Relaxed point defects in Sr10Sb2Te7 (R-3m)

Each is one defect in a periodic cell, named by the atoms that it adds and removes. Nearby atoms may have rearranged, and its site needn't be the most stable one. Unless it was free, the lattice is the bulk crystal's, which may come from another functional.

One Te vacancy (Sb14Sr70Te48), relaxed in r2SCAN+rVV10:
132
Lattice="-2.4359 12.6575 0 14.6156 -16.8767 0 -4.8719 2.8128 -35.0338" pbc="T T T"
Sr 0.013 5.609 -33.864
Sr 7.408 -6.966 -33.806
Sr 4.912 -2.832 -33.846
Sr -2.406 1.242 -33.787
Sr 2.38 1.383 -33.823
Sr -4.887 5.664 -33.848
Sr -2.543 9.966 -33.8
Sb 2.388 -4.207 -32.612
Sb -2.45 4.166 -32.61
Sb 4.853 0.004 -32.513
Sb 2.478 4.226 -32.537
Sb 7.28 -4.203 -32.41
Sb -4.854 8.417 -32.435
Sb 0.052 0.035 -32.298
Sr 7.361 -9.817 -30.627
Sr 4.85 -5.621 -30.597
Sr 2.465 -1.526 -30.624
Sr 7.308 -1.393 -30.59
Sr -0.075 2.9 -30.629
Sr -2.429 7.01 -30.609
Sr -4.884 11.247 -30.515
Te 9.728 -11.258 -28.684
Te 7.275 -7.056 -28.669
Te 4.866 -2.8 -28.67
Te -2.418 1.426 -28.665
Te 0.004 5.623 -28.684
Te -2.417 9.837 -28.673
Sr 2.431 -4.213 -26.827
Sr 7.306 -4.219 -26.84
Sr -0.083 -0.052 -26.796
Sr 4.962 -0.05 -26.785
Sr -2.437 4.226 -26.83
Sr 2.432 4.318 -26.78
Sr -4.873 8.424 -26.842
Te 7.283 -9.861 -25.001
Te 2.436 -1.374 -25.001
Te 0.024 2.797 -25.003
Te -2.437 7.031 -24.961
Te -4.889 11.237 -24.956
Te 4.869 -5.603 -24.945
Te 7.325 -1.417 -24.944
Sr 9.745 -11.246 -23.092
Sr 7.302 -7.039 -23.086
Sr 4.869 -2.802 -23.083
Sr -2.426 1.4 -23.087
Sr 2.436 1.407 -23.095
Sr -0.007 5.624 -23.092
Sr -2.434 9.842 -23.096
Te 9.741 -8.439 -21.249
Te 2.435 -4.216 -21.249
Te 7.308 -4.22 -21.247
Te 0.003 -0.003 -21.247
Te 4.872 0.005 -21.244
Te -2.433 4.216 -21.249
Te 2.432 4.218 -21.246
Sr 7.306 -9.844 -19.363
Sr 4.872 -5.625 -19.367
Sr 9.743 -5.626 -19.366
Sr 2.437 -1.405 -19.364
Sr 7.309 -1.407 -19.366
Sr 0 2.811 -19.364
Sr -2.436 7.032 -19.367
Te 9.745 -11.251 -17.523
Te 7.307 -7.031 -17.522
Te 4.872 -2.813 -17.522
Te -2.436 1.406 -17.522
Te 2.436 1.407 -17.52
Te 0 5.626 -17.524
Te -2.436 9.844 -17.523
Sr 9.744 -8.438 -15.641
Sr 7.308 -4.219 -15.64
Sr 0 0 -15.64
Sr 4.872 0 -15.64
Sr -2.436 4.219 -15.64
Sr 2.435 4.22 -15.64
Sr 0 8.438 -15.641
Te 4.872 -5.624 -13.797
Te 9.745 -5.626 -13.797
Te 2.436 -1.407 -13.797
Te 7.307 -1.407 -13.797
Te 0 2.814 -13.797
Te 4.872 2.813 -13.799
Te -2.435 7.032 -13.797
Sr 9.743 -11.251 -11.917
Sr 7.309 -7.032 -11.918
Sr 4.871 -2.813 -11.913
Sr 9.744 -2.813 -11.917
Sr 2.436 1.407 -11.917
Sr 0.001 5.628 -11.914
Sr -2.434 9.844 -11.914
Te 12.179 -12.657 -10.074
Te 9.744 -8.44 -10.076
Te 7.309 -4.219 -10.073
Te 0 0 -10.074
Te 4.87 0.002 -10.074
Te 2.439 4.221 -10.076
Te 0.001 8.438 -10.065
Sr 12.175 -9.845 -8.188
Sr 4.877 -5.629 -8.186
Sr 9.741 -5.628 -8.197
Sr 2.437 -1.403 -8.186
Sr 7.307 -1.401 -8.196
Sr 0.004 2.812 -8.199
Sr 4.873 2.814 -8.192
Te 4.893 -2.806 -6.352
Te -0.003 5.605 -6.354
Te -2.453 9.859 -6.352
Te 9.743 -11.251 -6.345
Te 7.314 -7.037 -6.344
Te 9.745 -2.81 -6.341
Te 2.433 1.413 -6.348
Sr 12.173 -12.672 -4.46
Sr 9.73 -8.433 -4.457
Sr 7.338 -4.224 -4.467
Sr -0.015 0.026 -4.461
Sr 4.885 0.018 -4.473
Sr 2.437 4.197 -4.463
Sr -0.003 8.436 -4.538
Sb 12.156 -9.864 -2.607
Sb 4.908 -5.64 -2.632
Sb 2.43 -1.368 -2.637
Sb 4.873 2.805 -2.45
Sb 9.797 -5.653 -2.429
Sb 7.261 -1.433 -2.448
Sb -0.007 2.875 -2.426
Sr 12.309 -7.097 -1.252
Sr 4.751 -2.873 -1.296
Sr 9.791 -11.248 -1.224
Sr 7.274 -7.003 -1.219
Sr 9.732 -2.811 -1.218
Sr 2.417 1.357 -1.217
Sr 0.017 5.774 -1.246
